Relaxed structures: AlAs0.375Sb0.625/In0.625Al0.375As on GaAs0.4375Sb0.5625(110)

Each layer is strained to the substrate's lattice, and an alloy is one quasirandom cell.

Bulk AlAs0.375Sb0.625, strained in its (110) plane (AlAs0.375Sb0.625), relaxed in r2SCAN+rVV10:
{"group": "Pm", "cell": {"a": 8.518, "b": 8.357, "c": 11.818, "beta": 90.0}, "sites": [["Al", "1a", 0.1251, 0, 0.7359], ["Al", "1a", 0.1403, 0, 0.2397], ["Al", "1a", 0.6111, 0, 0.2435], ["Al", "1a", 0.623, 0, 0.7497], ["Al", "1b", 0.1252, 0.5, 0.2495], ["Al", "1b", 0.1398, 0.5, 0.7441], ["Al", "1b", 0.6123, 0.5, 0.7578], ["Al", "1b", 0.6248, 0.5, 0.2539], ["Al", "2c", 0.3772, 0.2492, 0.5165], ["Al", "2c", 0.3876, 0.2365, 0.9961], ["Al", "2c", 0.8606, 0.2492, 0.9866], ["Al", "2c", 0.8737, 0.2349, 0.5073], ["As", "1a", 0.3786, 0, 0.6312], ["As", "1a", 0.3797, 0, 0.1197], ["As", "1a", 0.8703, 0, 0.6323], ["As", "1b", 0.3809, 0.5, 0.6304], ["As", "2c", 0.6196, 0.246, 0.8695], ["Sb", "1a", 0.8719, 0, 0.1215], ["Sb", "1b", 0.3789, 0.5, 0.1205], ["Sb", "1b", 0.8709, 0.5, 0.1204], ["Sb", "1b", 0.8717, 0.5, 0.6303], ["Sb", "2c", 0.1284, 0.2459, 0.8722], ["Sb", "2c", 0.1297, 0.2452, 0.3805], ["Sb", "2c", 0.621, 0.2449, 0.381]]}

Bulk In0.625Al0.375As, strained in its (110) plane (In0.625Al0.375As), relaxed in r2SCAN+rVV10:
{"group": "Pm", "cell": {"a": 8.39, "b": 8.357, "c": 11.818, "beta": 90.0}, "sites": [["Al", "1a", 0.3711, 0, 0.4948], ["Al", "1b", 0.3711, 0.5, 0.0046], ["Al", "1b", 0.3715, 0.5, 0.4953], ["Al", "1b", 0.8792, 0.5, 0.4959], ["Al", "2c", 0.129, 0.2539, 0.2543], ["As", "1a", 0.1248, 0, 0.8706], ["As", "1a", 0.1389, 0, 0.3658], ["As", "1a", 0.6126, 0, 0.3804], ["As", "1a", 0.625, 0, 0.8753], ["As", "1b", 0.1255, 0.5, 0.3754], ["As", "1b", 0.1382, 0.5, 0.8806], ["As", "1b", 0.6119, 0.5, 0.8851], ["As", "1b", 0.6254, 0.5, 0.3901], ["As", "2c", 0.3626, 0.263, 0.1276], ["As", "2c", 0.3737, 0.25, 0.6076], ["As", "2c", 0.8757, 0.2631, 0.6174], ["As", "2c", 0.8868, 0.25, 0.1374], ["In", "1a", 0.3712, 0, 0.0045], ["In", "1a", 0.8787, 0, 0.0045], ["In", "1a", 0.8802, 0, 0.4952], ["In", "1b", 0.8785, 0.5, 0.0045], ["In", "2c", 0.1293, 0.2546, 0.7447], ["In", "2c", 0.6202, 0.2544, 0.7458], ["In", "2c", 0.6207, 0.2545, 0.2539]]}

A superlattice of the two layers (44 Al, 44 As, 20 In and 20 Sb atoms), relaxed in r2SCAN:
128
Lattice="8.3566 0 0 0 11.818 0 0 0 33.8157" pbc="T T T"
Al 0.114 5.952 0.954
Al 4.065 5.951 0.966
Sb 6.269 10.389 1.031
Al 0.005 0.171 1.134
Al 4.174 0.167 1.087
Sb 2.088 10.381 1.072
As 2.094 4.492 1.168
Sb 6.264 4.504 1.185
As 4.143 1.588 3.147
As 0.037 1.591 3.182
Al 2.091 3.034 3.206
Sb 0.047 7.381 3.168
Sb 4.132 7.389 3.175
Al 6.27 8.882 3.179
Al 6.267 2.919 3.313
Al 2.087 9.012 3.326
Al 0.111 0.122 5.18
Al 4.069 0.12 5.154
Al 0.006 5.771 5.248
As 2.091 4.419 5.283
As 6.266 4.423 5.277
Al 4.173 5.776 5.255
As 2.09 10.483 5.28
Sb 6.269 10.468 5.264
Al 6.266 3.091 7.33
Al 2.092 9.051 7.306
Sb 0.034 1.579 7.392
Sb 4.146 1.573 7.375
Al 2.093 3.183 7.432
Sb 0.04 7.387 7.357
Sb 4.14 7.385 7.373
Al 6.267 8.937 7.423
Al 0.128 5.896 9.545
As 2.092 4.423 9.586
Sb 6.267 4.448 9.603
Al 4.052 5.901 9.57
Sb 2.09 10.439 9.597
Sb 6.268 10.45 9.6
Al 0.008 0.214 9.661
Al 4.172 0.215 9.651
As 0.035 1.607 11.701
As 4.145 1.611 11.691
Al 2.09 3.027 11.678
Sb 0.047 7.38 11.705
Sb 4.134 7.387 11.737
Al 6.271 8.881 11.709
Al 6.268 2.929 11.801
Al 2.087 9.014 11.834
Al 0.106 0.119 13.676
Al 4.074 0.11 13.655
As 2.094 4.426 13.752
As 6.264 4.426 13.786
Al 0.003 5.77 13.777
Al 4.176 5.782 13.816
As 2.092 10.475 13.812
Sb 6.266 10.461 13.806
Sb 0.016 1.617 15.85
Sb 0.02 7.425 15.841
Sb 4.164 1.567 15.851
Al 6.246 3.138 15.884
Al 2.112 3.167 15.887
Al 2.11 9.021 15.852
Sb 4.154 7.35 15.965
Al 6.246 8.937 15.981
As 2.189 4.402 18.009
As 6.167 4.409 17.989
As 2.09 10.21 17.997
In 0.006 5.859 18.145
As 6.267 10.214 18.058
In 0.004 11.771 18.078
In 4.174 11.772 18.128
Al 4.17 5.828 18.154
As 8.353 1.419 20.236
In 2.123 2.932 20.207
In 6.232 2.945 20.193
As 4.18 7.133 20.23
In 2.13 8.751 20.191
In 6.227 8.755 20.235
As -0.001 7.264 20.34
As 4.181 1.314 20.374
As 2.089 4.569 22.29
As 6.268 4.573 22.28
In 0.001 11.686 22.349
Al 0.002 5.908 22.358
Al 4.176 5.898 22.354
As 2.2 10.227 22.383
As 6.155 10.233 22.414
Al 4.176 11.691 22.367
As 4.175 1.34 24.317
In 6.23 2.946 24.335
As 0 7.421 24.31
As 0 1.455 24.415
In 2.124 2.951 24.353
As 4.176 7.313 24.41
Al 2.119 8.745 24.359
Al 6.235 8.741 24.375
As 2.088 10.134 26.389
As 6.268 10.134 26.399
As 2.198 4.438 26.501
As 6.156 4.442 26.476
In 0 5.886 26.477
Al 4.176 5.878 26.463
In 0 11.707 26.498
In 4.178 11.704 26.505
As 8.353 1.402 28.645
In 6.23 2.939 28.633
As 4.179 7.137 28.58
In 2.125 8.745 28.61
In 6.229 8.752 28.62
In 2.126 2.93 28.663
As 8.354 7.252 28.719
As 4.182 1.287 28.754
As 2.09 4.564 30.738
As 6.267 4.568 30.704
Al 0.003 5.901 30.745
Al 4.175 5.896 30.702
As 2.195 10.24 30.771
As 6.161 10.236 30.787
In 0.004 11.693 30.786
Al 4.173 11.696 30.787
In 6.241 2.92 32.735
As 4.161 7.344 32.73
As 0.018 7.38 32.736
Al 6.25 8.745 32.741
Al 2.107 8.77 32.733
As 4.159 1.352 32.757
In 2.11 2.98 32.824
As 0.013 1.442 32.877
